Relaxed structures: MgIr3

Biaxial strain was applied to MgIr3 in the (001) plane. Positive strain is tensile. Indices refer to the conventional cell of the ordered crystal (Imm2). On the hexagonal axes of the simpler crystal in which Mg and Ir aren't told apart, (001) is of the type {10-10}. The atoms and the rest of the lattice relaxed, so that the only stress is the imposed one.

MgIr3 (Imm2), relaxed in PBEsol (our DFT code):
{"group": "Imm2", "cell": {"a": 2.734, "b": 8.78, "c": 4.748}, "sites": [["Ir", "2b", 0, 0.5, 0.0171], ["Ir", "4d", 0, 0.244, 0.3288], ["Mg", "2a", 0, 0, 0.0019]]}

MgIr3 (Imm2), relaxed in vdW-DF-cx (VASP):
{"group": "Imm2", "cell": {"a": 2.746, "b": 8.808, "c": 4.762}, "sites": [["Ir", "2b", 0, 0.5, 0.0168], ["Ir", "4d", 0, 0.2444, 0.3288], ["Mg", "2a", 0, 0, 0.0021]]}

MgIr3 (Imm2), relaxed in MS-B86bl (VASP):
{"group": "Imm2", "cell": {"a": 2.729, "b": 8.787, "c": 4.75}, "sites": [["Ir", "2b", 0, 0.5, 0.017], ["Ir", "4d", 0, 0.2436, 0.3288], ["Mg", "2a", 0, 0, 0.002]]}

MgIr3 (Imm2), relaxed in HSE06 (our DFT code):
{"group": "Imm2", "cell": {"a": 2.735, "b": 8.786, "c": 4.725}, "sites": [["Ir", "2b", 0, 0.5, 0.0183], ["Ir", "4d", 0, 0.2445, 0.3278], ["Mg", "2a", 0, 0, 0.0025]]}

MgIr3 (Imm2), relaxed in HSEsol (our DFT code):
{"group": "Imm2", "cell": {"a": 2.717, "b": 8.733, "c": 4.698}, "sites": [["Ir", "2b", 0, 0.5, 0.0183], ["Ir", "4d", 0, 0.2445, 0.3277], ["Mg", "2a", 0, 0, 0.0028]]}

MgIr3 (Imm2), relaxed in LDA (SIESTA):
{"group": "Imm2", "cell": {"a": 2.722, "b": 8.729, "c": 4.72}, "sites": [["Ir", "2b", 0, 0.5, 0.0168], ["Ir", "4d", 0, 0.2444, 0.3287], ["Mg", "2a", 0, 0, 0.0023]]}

MgIr3 (Imm2), -0.75% biaxial strain in the (001) plane, relaxed in r2SCAN (our DFT code):
{"group": "Imm2", "cell": {"a": 2.728, "b": 8.736, "c": 4.785}, "sites": [["Ir", "2b", 0, 0.5, 0.9821], ["Ir", "4d", 0, 0.2446, 0.6719], ["Mg", "2a", 0, 0, 0.9976]]}

MgIr3 (Imm2), -0.75% biaxial strain in the (001) plane, relaxed in PBEsol (our DFT code):
{"group": "Imm2", "cell": {"a": 2.713, "b": 8.714, "c": 4.776}, "sites": [["Ir", "2b", 0, 0.5, 0.9825], ["Ir", "4d", 0, 0.2445, 0.6718], ["Mg", "2a", 0, 0, 0.9973]]}

MgIr3 (Imm2), -0.75% biaxial strain in the (001) plane, relaxed in vdW-DF-cx (VASP):
{"group": "Imm2", "cell": {"a": 2.726, "b": 8.742, "c": 4.79}, "sites": [["Ir", "2b", 0, 0.5, 0.0172], ["Ir", "4d", 0, 0.2448, 0.3282], ["Mg", "2a", 0, 0, 0.0029]]}

MgIr3 (Imm2), -0.75% biaxial strain in the (001) plane, relaxed in MS-B86bl (VASP):
{"group": "Imm2", "cell": {"a": 2.709, "b": 8.72, "c": 4.777}, "sites": [["Ir", "2b", 0, 0.5, 0.0175], ["Ir", "4d", 0, 0.244, 0.3281], ["Mg", "2a", 0, 0, 0.0028]]}

MgIr3 (Imm2), -0.75% biaxial strain in the (001) plane, relaxed in HSE06 (our DFT code):
{"group": "Imm2", "cell": {"a": 2.715, "b": 8.719, "c": 4.75}, "sites": [["Ir", "2b", 0, 0.5, 0.0189], ["Ir", "4d", 0, 0.2449, 0.3271], ["Mg", "2a", 0, 0, 0.0034]]}

MgIr3 (Imm2), -0.75% biaxial strain in the (001) plane, relaxed in HSEsol (our DFT code):
{"group": "Imm2", "cell": {"a": 2.697, "b": 8.668, "c": 4.723}, "sites": [["Ir", "2b", 0, 0.5, 0.0188], ["Ir", "4d", 0, 0.2449, 0.327], ["Mg", "2a", 0, 0, 0.0036]]}

MgIr3 (Imm2), -0.75% biaxial strain in the (001) plane, relaxed in LDA (SIESTA):
{"group": "Imm2", "cell": {"a": 2.702, "b": 8.664, "c": 4.748}, "sites": [["Ir", "2b", 0, 0.5, 0.0173], ["Ir", "4d", 0, 0.2448, 0.328], ["Mg", "2a", 0, 0, 0.0033]]}

MgIr3 (Imm2), -1.5% biaxial strain in the (001) plane, relaxed in r2SCAN (our DFT code):
{"group": "Imm2", "cell": {"a": 2.707, "b": 8.67, "c": 4.814}, "sites": [["Ir", "2b", 0, 0.5, 0.9817], ["Ir", "4d", 0, 0.2451, 0.6725], ["Mg", "2a", 0, 0, 0.9968]]}

MgIr3 (Imm2), -1.5% biaxial strain in the (001) plane, relaxed in PBEsol (our DFT code):
{"group": "Imm2", "cell": {"a": 2.693, "b": 8.648, "c": 4.804}, "sites": [["Ir", "2b", 0, 0.5, 0.0179], ["Ir", "4d", 0, 0.2449, 0.3275], ["Mg", "2a", 0, 0, 0.0035]]}

MgIr3 (Imm2), -1.5% biaxial strain in the (001) plane, relaxed in vdW-DF-cx (VASP):
{"group": "Imm2", "cell": {"a": 2.705, "b": 8.676, "c": 4.818}, "sites": [["Ir", "2b", 0, 0.5, 0.9823], ["Ir", "4d", 0, 0.2453, 0.6725], ["Mg", "2a", 0, 0, 0.9962]]}

MgIr3 (Imm2), -1.5% biaxial strain in the (001) plane, relaxed in MS-B86bl (VASP):
{"group": "Imm2", "cell": {"a": 2.688, "b": 8.654, "c": 4.804}, "sites": [["Ir", "2b", 0, 0.5, 0.9819], ["Ir", "4d", 0, 0.2444, 0.6726], ["Mg", "2a", 0, 0, 0.9964]]}

MgIr3 (Imm2), -1.5% biaxial strain in the (001) plane, relaxed in HSE06 (our DFT code):
{"group": "Imm2", "cell": {"a": 2.694, "b": 8.653, "c": 4.776}, "sites": [["Ir", "2b", 0, 0.5, 0.0195], ["Ir", "4d", 0, 0.2453, 0.3264], ["Mg", "2a", 0, 0, 0.0043]]}

MgIr3 (Imm2), -1.5% biaxial strain in the (001) plane, relaxed in HSEsol (our DFT code):
{"group": "Imm2", "cell": {"a": 2.676, "b": 8.603, "c": 4.749}, "sites": [["Ir", "2b", 0, 0.5, 0.0193], ["Ir", "4d", 0, 0.2454, 0.3263], ["Mg", "2a", 0, 0, 0.0045]]}

MgIr3 (Imm2), -1.5% biaxial strain in the (001) plane, relaxed in LDA (SIESTA):
{"group": "Imm2", "cell": {"a": 2.681, "b": 8.598, "c": 4.776}, "sites": [["Ir", "2b", 0, 0.5, 0.0178], ["Ir", "4d", 0, 0.2453, 0.3272], ["Mg", "2a", 0, 0, 0.0044]]}

MgIr3 (Imm2), -2.25% biaxial strain in the (001) plane, relaxed in r2SCAN (our DFT code):
{"group": "Imm2", "cell": {"a": 2.687, "b": 8.604, "c": 4.843}, "sites": [["Ir", "2b", 0, 0.5, 0.0187], ["Ir", "4d", 0, 0.2455, 0.3268], ["Mg", "2a", 0, 0, 0.0041]]}

MgIr3 (Imm2), -2.25% biaxial strain in the (001) plane, relaxed in PBEsol (our DFT code):
{"group": "Imm2", "cell": {"a": 2.672, "b": 8.582, "c": 4.833}, "sites": [["Ir", "2b", 0, 0.5, 0.0184], ["Ir", "4d", 0, 0.2453, 0.3268], ["Mg", "2a", 0, 0, 0.0044]]}

MgIr3 (Imm2), -2.25% biaxial strain in the (001) plane, relaxed in vdW-DF-cx (VASP):
{"group": "Imm2", "cell": {"a": 2.685, "b": 8.61, "c": 4.848}, "sites": [["Ir", "2b", 0, 0.5, 0.0181], ["Ir", "4d", 0, 0.2457, 0.3268], ["Mg", "2a", 0, 0, 0.0047]]}

MgIr3 (Imm2), -2.25% biaxial strain in the (001) plane, relaxed in MS-B86bl (VASP):
{"group": "Imm2", "cell": {"a": 2.668, "b": 8.588, "c": 4.833}, "sites": [["Ir", "2b", 0, 0.5, 0.0186], ["Ir", "4d", 0, 0.2448, 0.3267], ["Mg", "2a", 0, 0, 0.0045]]}

MgIr3 (Imm2), -2.25% biaxial strain in the (001) plane, relaxed in HSE06 (our DFT code):
{"group": "Imm2", "cell": {"a": 2.674, "b": 8.587, "c": 4.804}, "sites": [["Ir", "2b", 0, 0.5, 0.0199], ["Ir", "4d", 0, 0.2457, 0.3257], ["Mg", "2a", 0, 0, 0.0052]]}

MgIr3 (Imm2), -2.25% biaxial strain in the (001) plane, relaxed in HSEsol (our DFT code):
{"group": "Imm2", "cell": {"a": 2.656, "b": 8.537, "c": 4.777}, "sites": [["Ir", "2b", 0, 0.5, 0.0198], ["Ir", "4d", 0, 0.2457, 0.3257], ["Mg", "2a", 0, 0, 0.0054]]}

MgIr3 (Imm2), -2.25% biaxial strain in the (001) plane, relaxed in LDA (SIESTA):
{"group": "Imm2", "cell": {"a": 2.661, "b": 8.533, "c": 4.805}, "sites": [["Ir", "2b", 0, 0.5, 0.0183], ["Ir", "4d", 0, 0.2457, 0.3264], ["Mg", "2a", 0, 0, 0.0054]]}

MgIr3 (Imm2), -2.25% biaxial strain in the (001) plane, other dimensions held, relaxed in r2SCAN (our DFT code):
{"group": "Imm2", "cell": {"a": 2.687, "b": 8.604, "c": 4.757}, "sites": [["Ir", "2b", 0, 0.5, 0.0175], ["Ir", "4d", 0, 0.2455, 0.3276], ["Mg", "2a", 0, 0, 0.0038]]}

MgIr3 (Imm2), -2.25% biaxial strain in the (001) plane, other dimensions held, relaxed in PBEsol (our DFT code):
{"group": "Imm2", "cell": {"a": 2.672, "b": 8.582, "c": 4.748}, "sites": [["Ir", "2b", 0, 0.5, 0.9828], ["Ir", "4d", 0, 0.2454, 0.6724], ["Mg", "2a", 0, 0, 0.9959]]}

MgIr3 (Imm2), -2.25% biaxial strain in the (001) plane, other dimensions held, relaxed in vdW-DF-cx (VASP):
{"group": "Imm2", "cell": {"a": 2.685, "b": 8.61, "c": 4.762}, "sites": [["Ir", "2b", 0, 0.5, 0.0169], ["Ir", "4d", 0, 0.2457, 0.3277], ["Mg", "2a", 0, 0, 0.0043]]}

MgIr3 (Imm2), -2.25% biaxial strain in the (001) plane, other dimensions held, relaxed in MS-B86bl (VASP):
{"group": "Imm2", "cell": {"a": 2.668, "b": 8.588, "c": 4.75}, "sites": [["Ir", "2b", 0, 0.5, 0.0175], ["Ir", "4d", 0, 0.2449, 0.3274], ["Mg", "2a", 0, 0, 0.0041]]}

MgIr3 (Imm2), -2.25% biaxial strain in the (001) plane, other dimensions held, relaxed in HSE06 (our DFT code):
{"group": "Imm2", "cell": {"a": 2.674, "b": 8.587, "c": 4.725}, "sites": [["Ir", "2b", 0, 0.5, 0.0187], ["Ir", "4d", 0, 0.2457, 0.3265], ["Mg", "2a", 0, 0, 0.0048]]}

MgIr3 (Imm2), -2.25% biaxial strain in the (001) plane, other dimensions held, relaxed in HSEsol (our DFT code):
{"group": "Imm2", "cell": {"a": 2.656, "b": 8.537, "c": 4.698}, "sites": [["Ir", "2b", 0, 0.5, 0.0185], ["Ir", "4d", 0, 0.2458, 0.3265], ["Mg", "2a", 0, 0, 0.005]]}

MgIr3 (Imm2), -2.25% biaxial strain in the (001) plane, other dimensions held, relaxed in LDA (SIESTA):
{"group": "Imm2", "cell": {"a": 2.661, "b": 8.533, "c": 4.72}, "sites": [["Ir", "2b", 0, 0.5, 0.0171], ["Ir", "4d", 0, 0.2458, 0.3273], ["Mg", "2a", 0, 0, 0.0049]]}
